Relaxed structures: F-43m SiGe(110) on Fm-3m SrS(100)

5 cells of SiGe(110) on 6 of SrS(100), with [1-11] along [01-3]; the film is strained by +3.4% and −2.6% in the plane and −0.7% along its normal. The learned potential PET-MAD placed the film on the substrate, for up to three pairs of terminations. DFT then relaxed up to 6 Å on each side of the interface, with the rest of the substrate held and the rest of the film rigid, and the same atoms of each slab alone.

The interface (Ge60H10S36Si60Sr36), relaxed in r2SCAN+rVV10:
202
Lattice="4.2603 8.5205 0 -8.5205 8.5205 0 0 0 53.76" pbc="T T F"
S -4.257 4.264 6.539
S 0.004 4.264 6.539
S -8.517 8.524 6.539
S -4.257 8.524 6.539
S 0.004 8.524 6.539
S -4.257 12.784 6.539
Sr -2.126 2.133 6.585
Sr -6.387 6.393 6.585
Sr -2.126 6.393 6.585
Sr 2.134 6.393 6.585
Sr -6.387 10.653 6.585
Sr -2.126 10.653 6.585
S -2.127 2.134 9.542
Sr -4.255 4.264 9.527
Sr 0.005 4.264 9.527
S -6.387 6.395 9.542
S -2.127 6.395 9.542
S 2.133 6.395 9.542
Sr -8.516 8.524 9.527
Sr -4.255 8.524 9.527
Sr 0.005 8.524 9.527
S -6.387 10.655 9.542
S -2.127 10.655 9.542
Sr -4.255 12.785 9.527
S 0 0 12.549
Sr -2.13 2.13 12.549
S -4.26 4.26 12.549
S 0 4.26 12.549
Sr -6.39 6.39 12.549
Sr -2.13 6.39 12.549
Sr 2.13 6.39 12.549
S -4.26 8.521 12.549
S 0 8.521 12.549
Sr -6.39 10.651 12.549
Sr -2.13 10.651 12.549
S -4.26 12.781 12.549
Sr 0 0 15.562
S -2.13 2.13 15.562
Sr -4.26 4.26 15.562
Sr 0 4.26 15.562
S -6.39 6.39 15.562
S -2.13 6.39 15.562
S 2.13 6.39 15.562
Sr -4.26 8.521 15.562
Sr 0 8.521 15.562
S -6.39 10.651 15.562
S -2.13 10.651 15.562
Sr -4.26 12.781 15.562
S -0.028 4.279 18.51
Sr 2.123 6.392 18.537
Sr -2.13 10.64 18.547
Sr 2.125 10.638 18.538
Sr -2.142 14.908 18.529
Sr -2.141 6.397 18.593
S -8.481 8.482 18.573
S -4.287 8.532 18.611
S -0.046 8.549 18.566
Sr -6.421 10.677 18.585
S -0.07 12.785 18.639
S -4.194 12.768 18.676
S 2.132 6.369 21.359
S 2.143 10.634 21.368
Sr -0.072 4.292 21.539
S -2.207 6.483 21.511
S -6.467 10.678 21.473
Sr -4.302 8.566 21.628
Sr -4.115 4.238 21.716
Sr 0.075 8.408 21.667
Sr 4.159 8.585 21.656
Sr -4.459 12.787 21.785
S -2.207 10.702 22.27
S -2.081 14.731 22.303
Ge -2.886 3.436 24.505
Ge 0.461 5.402 24.534
Si -6.544 6.631 24.537
Ge -5.496 8.78 24.507
Si 0.599 9.676 24.502
Ge -4.641 15.582 24.505
Ge -1.766 10.1 24.559
Si -3.272 8.337 25.083
Si -5.799 13.652 25.139
Si -0.673 3.414 25.177
Si -2.575 11.553 26.411
Ge -1.53 13.704 26.365
Si -3.455 4.662 26.515
Ge -4.917 11.965 26.528
Ge 0.168 1.705 26.559
Si -0.052 6.494 26.616
Ge -2.401 6.786 26.612
Si 3.296 8.127 26.597
Ge 0.971 8.631 26.602
Si -5.998 9.858 26.583
Ge -1.99 10.308 28.44
Si -2.18 14.922 28.415
Si -0.5 3.042 28.498
Ge -2.855 3.473 28.503
Ge 0.572 5.171 28.503
Si -3.06 8.165 28.504
Ge -5.406 8.563 28.5
Si 0.353 9.863 28.526
Si -5.592 13.275 28.496
Ge -4.521 15.402 28.503
Ge 0.143 1.764 30.435
Si -3.472 4.735 30.435
Si -0.064 6.439 30.435
Ge -2.413 6.877 30.435
Si 3.345 8.143 30.435
Ge 0.995 8.581 30.435
Si -6.028 9.848 30.435
Si -2.62 11.552 30.435
Ge -4.969 11.989 30.435
Ge -1.561 13.693 30.435
Si -0.489 3.031 32.377
Ge -2.839 3.469 32.378
Ge 0.569 5.173 32.378
Si -3.046 8.143 32.377
Ge -5.395 8.581 32.378
Si 0.362 9.848 32.377
Ge -1.987 10.285 32.378
Si -5.602 13.256 32.377
Si -2.194 14.96 32.377
Ge -4.543 15.397 32.378
Ge 0.143 1.764 34.321
Si -3.472 4.735 34.32
Si -0.064 6.439 34.32
Ge -2.413 6.877 34.321
Si 3.345 8.143 34.32
Ge 0.995 8.581 34.321
Si -6.028 9.848 34.32
Si -2.62 11.552 34.32
Ge -4.969 11.989 34.321
Ge -1.561 13.693 34.321
Si -0.489 3.031 36.263
Ge -2.839 3.469 36.263
Ge 0.569 5.173 36.263
Si -3.046 8.143 36.263
Ge -5.395 8.581 36.263
Si 0.362 9.848 36.263
Ge -1.987 10.285 36.263
Si -5.602 13.256 36.263
Si -2.194 14.96 36.263
Ge -4.543 15.397 36.263
Ge 0.143 1.764 38.206
Si -3.472 4.735 38.206
Si -0.064 6.439 38.206
Ge -2.413 6.877 38.206
Si 3.345 8.143 38.206
Ge 0.995 8.581 38.206
Si -6.028 9.848 38.206
Si -2.62 11.552 38.206
Ge -4.969 11.989 38.206
Ge -1.561 13.693 38.206
Si -0.489 3.031 40.148
Ge -2.839 3.469 40.148
Ge 0.569 5.173 40.148
Si -3.046 8.143 40.148
Ge -5.395 8.581 40.148
Si 0.362 9.848 40.148
Ge -1.987 10.285 40.148
Si -5.602 13.256 40.148
Si -2.194 14.96 40.148
Ge -4.543 15.397 40.148
Ge 0.146 1.769 42.087
Si -3.471 4.74 42.085
Si -0.063 6.444 42.085
Ge -2.41 6.881 42.087
Si 3.345 8.148 42.085
Ge 0.998 8.585 42.087
Si -6.028 9.852 42.085
Si -2.619 11.556 42.085
Ge -4.967 11.993 42.087
Ge -1.558 13.697 42.087
Si -0.49 3.042 44.026
Ge -2.837 3.471 44.024
Ge 0.572 5.175 44.024
Si -3.046 8.154 44.026
Ge -5.393 8.584 44.024
Si 0.362 9.858 44.026
Ge -1.984 10.288 44.024
Si -5.602 13.266 44.026
Si -2.194 14.97 44.026
Ge -4.541 15.4 44.024
Ge 0.156 1.747 45.918
Si -3.482 4.761 45.931
Si -0.073 6.465 45.931
Ge -2.4 6.86 45.918
Si 3.335 8.169 45.931
Ge 1.008 8.564 45.918
Si -6.038 9.873 45.931
Si -2.63 11.577 45.931
Ge -4.957 11.972 45.918
Ge -1.548 13.676 45.918
H -0.225 2.514 47.196
H -3.107 4.016 47.168
H 0.301 5.72 47.168
H 3.709 7.425 47.168
H -2.781 7.627 47.196
H -5.664 9.129 47.168
H 0.627 9.331 47.196
H -2.255 10.833 47.168
H -5.337 12.739 47.196
H -1.929 14.443 47.196

The strained slab of F-43m SiGe(110) alone (Ge60H10Si60), relaxed in r2SCAN+rVV10:
130
Lattice="4.2603 8.5205 0 -8.5205 8.5205 0 0 0 36" pbc="T T F"
Ge -2.934 3.635 6.6
Ge 0.474 5.339 6.6
Ge -5.49 8.747 6.6
Ge -2.082 10.451 6.599
Ge -4.638 15.563 6.6
Si -0.697 3.426 7.375
Si -6.662 6.834 7.375
Si -3.253 8.538 7.375
Si 0.155 10.242 7.375
Si -5.81 13.65 7.375
Si -3.47 4.713 8.731
Si -0.062 6.417 8.731
Si 3.346 8.121 8.731
Si -6.026 9.825 8.731
Si -2.618 11.529 8.731
Ge 0.146 1.731 8.782
Ge -2.41 6.843 8.782
Ge 0.999 8.548 8.782
Ge -4.966 11.956 8.782
Ge -1.558 13.66 8.782
Si -0.513 3.05 10.726
Ge -2.867 3.494 10.717
Ge 0.541 5.197 10.717
Si -3.069 8.163 10.726
Ge -5.423 8.606 10.717
Si 0.339 9.867 10.726
Ge -2.015 10.31 10.717
Si -5.625 13.275 10.726
Si -2.217 14.979 10.726
Ge -4.571 15.422 10.717
Ge 0.122 1.777 12.674
Si -3.492 4.747 12.674
Si -0.084 6.452 12.674
Ge -2.434 6.889 12.674
Si 3.324 8.156 12.674
Ge 0.974 8.593 12.674
Si -6.049 9.86 12.674
Si -2.64 11.564 12.674
Ge -4.99 12.001 12.674
Ge -1.582 13.706 12.674
Si -0.51 3.043 14.616
Ge -2.86 3.481 14.617
Ge 0.548 5.185 14.617
Si -3.066 8.156 14.616
Ge -5.416 8.593 14.617
Si 0.342 9.86 14.616
Ge -2.008 10.297 14.617
Si -5.623 13.268 14.616
Si -2.214 14.972 14.616
Ge -4.564 15.41 14.617
Ge 0.122 1.777 16.559
Si -3.492 4.747 16.559
Si -0.084 6.452 16.559
Ge -2.434 6.889 16.559
Si 3.324 8.156 16.559
Ge 0.974 8.593 16.559
Si -6.049 9.86 16.559
Si -2.64 11.564 16.559
Ge -4.99 12.001 16.559
Ge -1.582 13.706 16.559
Si -0.51 3.043 18.502
Ge -2.86 3.481 18.502
Ge 0.548 5.185 18.502
Si -3.066 8.156 18.502
Ge -5.416 8.593 18.502
Si 0.342 9.86 18.502
Ge -2.008 10.297 18.502
Si -5.623 13.268 18.502
Si -2.214 14.972 18.502
Ge -4.564 15.41 18.502
Ge 0.122 1.777 20.445
Si -3.492 4.747 20.444
Si -0.084 6.452 20.444
Ge -2.434 6.889 20.445
Si 3.324 8.156 20.444
Ge 0.974 8.593 20.445
Si -6.049 9.86 20.444
Si -2.64 11.564 20.444
Ge -4.99 12.001 20.445
Ge -1.582 13.706 20.445
Si -0.51 3.043 22.387
Ge -2.86 3.481 22.387
Ge 0.548 5.185 22.387
Si -3.066 8.156 22.387
Ge -5.416 8.593 22.387
Si 0.342 9.86 22.387
Ge -2.008 10.297 22.387
Si -5.623 13.268 22.387
Si -2.214 14.972 22.387
Ge -4.564 15.41 22.387
Ge 0.125 1.781 24.326
Si -3.492 4.752 24.324
Si -0.084 6.456 24.324
Ge -2.431 6.893 24.326
Si 3.324 8.16 24.324
Ge 0.977 8.597 24.326
Si -6.048 9.864 24.324
Si -2.64 11.569 24.324
Ge -4.987 12.005 24.326
Ge -1.579 13.71 24.326
Si -0.511 3.054 26.265
Ge -2.857 3.483 26.263
Ge 0.551 5.188 26.263
Si -3.067 8.166 26.265
Ge -5.413 8.596 26.263
Si 0.341 9.87 26.265
Ge -2.005 10.3 26.263
Si -5.623 13.278 26.265
Si -2.215 14.982 26.265
Ge -4.561 15.412 26.263
Ge 0.135 1.76 28.157
Si -3.502 4.773 28.169
Si -0.094 6.477 28.169
Ge -2.421 6.872 28.157
Si 3.314 8.181 28.169
Ge 0.987 8.576 28.157
Si -6.059 9.885 28.169
Si -2.65 11.589 28.169
Ge -4.977 11.984 28.157
Ge -1.569 13.688 28.157
H -0.246 2.527 29.435
H -3.128 4.029 29.407
H 0.28 5.733 29.407
H 3.688 7.437 29.407
H -2.802 7.639 29.435
H -5.684 9.141 29.407
H 0.606 9.343 29.435
H -2.276 10.845 29.407
H -5.358 12.751 29.435
H -1.95 14.455 29.435
